Relaxed point defects in Cd4SiS6 (Cc)

Each is one defect in a periodic cell, named by the atoms that it adds and removes. Nearby atoms may have rearranged, and its site needn't be the most stable one. Unless it was free, the lattice is the bulk crystal's, which may come from another functional.

One interstitial H atom (Cd24HS36Si6, charge +1), loosely relaxed in r2SCAN+rVV10:
67
Lattice="-6.1682 10.5682 0.0012 -6.1682 -10.5682 0.0012 -4.3075 0 11.5771" pbc="T T T"
Cd -6.154 -10.007 0.028
Cd -6.176 4.108 0.016
Cd -8.142 -6.312 0.101
Cd -1.958 -2.749 0.056
S -8.396 -1.789 0.122
S -2.234 1.757 0.112
S -8.421 5.313 0.091
S -5.593 -6.9 2.048
S -5.603 0.138 2.027
S -5.59 7.213 2.018
S -8.423 2.027 2.245
Cd -9.304 -2.748 2.278
Cd -3.113 0.77 2.254
Cd -9.536 4.917 2.284
S -8.522 -5.229 2.43
S -5.346 -3.519 2.418
S -2.306 -1.703 2.414
S -11.519 0.081 2.439
S -5.385 3.598 2.423
H -9.007 0.971 2.856
Si -6.5 -5.217 2.994
Si -6.371 1.852 2.997
Si -6.438 8.917 2.98
Cd -6.003 -1.433 4.023
Cd -6.048 5.694 4.036
Cd -12.256 2.139 4.056
S -8.525 -8.97 4.511
S -8.471 -1.883 4.488
S -8.5 5.183 4.529
S -6.333 -5.485 5.094
S -12.461 -1.968 5.078
S -6.376 1.543 5.073
Cd -8.339 -4.069 5.821
Cd -8.341 3.009 5.827
Cd -8.295 9.997 5.834
S -10.568 -5.299 5.898
S -4.378 -1.767 5.907
Cd -10.284 -0.766 5.923
S -10.547 1.743 5.874
Cd -4.137 2.77 5.905
Cd -10.319 6.301 5.948
S -7.756 -7.235 7.799
S -7.765 -0.179 7.805
S -7.762 6.866 7.81
Cd -5.296 -0.789 8.045
Cd -11.455 2.731 8.018
Cd -11.469 -4.337 8.054
S -7.5 -3.579 8.21
S -10.658 -1.85 8.232
S -13.673 -0.076 8.241
S -4.491 1.693 8.221
S -7.502 3.464 8.209
S -10.662 5.208 8.251
Si -8.619 -8.931 8.767
Si -8.618 -1.88 8.774
Si -8.614 5.164 8.774
Cd -8.193 -5.636 9.756
Cd -14.37 -2.17 9.814
Cd -8.159 1.395 9.783
S -10.642 -5.179 10.285
S -10.604 1.939 10.264
S -10.631 8.964 10.283
S -8.474 -1.562 10.874
S -14.62 1.955 10.868
S -8.459 5.479 10.874
Cd -12.428 0.665 11.402
Cd -10.459 -3.003 11.572

One interstitial H atom (Cd24HS36Si6, charge -1), loosely relaxed in r2SCAN+rVV10:
67
Lattice="-6.1682 10.5682 0.0012 -6.1682 -10.5682 0.0012 -4.3075 0 11.5771" pbc="T T T"
Cd -6.106 -10.024 0.039
Cd -6.158 4.034 0.015
Cd -8.154 -6.314 0.072
Cd -6.165 -3.012 0.067
Cd -1.973 -2.775 0.116
S -8.416 -1.803 0.079
S -2.182 1.744 0.057
Cd -7.944 0.668 0.183
S -8.39 5.283 0.155
S -5.632 -6.854 2.016
S -5.656 7.205 2.021
S -5.736 0.251 2.05
Cd -9.356 -2.696 2.244
Cd -3.303 0.929 2.195
S -4.96 3.426 2.203
S -8.508 1.901 2.34
Cd -9.343 4.351 2.341
S -8.498 -5.161 2.375
S -2.355 -1.597 2.388
S -11.489 0.021 2.442
S -5.364 -3.432 2.471
Si -6.479 -5.144 2.974
Si -6.506 8.921 2.987
Si -6.516 2.191 3.09
H -7.009 3.503 3.762
Cd -5.999 5.407 3.812
Cd -6.123 -1.253 4.03
Cd -12.234 2.103 3.976
S -8.515 -8.953 4.475
S -8.553 -1.933 4.512
S -8.562 5.273 4.558
S -6.389 -5.505 5.071
S -12.532 -1.963 5.079
S -6.294 1.419 5.12
S -10.634 -5.35 5.847
Cd -8.399 -4.115 5.808
S -10.539 1.769 5.843
Cd -8.273 3 5.758
Cd -8.383 10 5.766
S -4.457 -1.758 5.901
Cd -10.355 -0.746 5.867
Cd -4.166 2.708 5.906
Cd -10.41 6.319 5.891
S -7.755 -7.222 7.826
S -7.769 -0.199 7.819
S -7.767 6.881 7.794
Cd -11.478 -4.347 8.016
Cd -11.451 2.729 7.988
Cd -5.293 -0.775 8.061
S -7.547 -3.624 8.204
S -10.666 -1.858 8.194
S -13.686 -0.074 8.161
S -7.508 3.478 8.185
S -10.669 5.215 8.223
S -4.472 1.7 8.268
Si -8.624 5.179 8.747
Si -8.591 -8.938 8.785
Si -8.633 -1.906 8.767
Cd -8.175 -5.686 9.847
Cd -14.362 -2.104 9.76
Cd -8.167 1.416 9.771
S -10.625 1.889 10.214
S -10.641 -5.161 10.267
S -10.643 8.936 10.289
S -8.474 5.482 10.842
S -8.489 -1.598 10.863
S -14.542 1.893 10.873
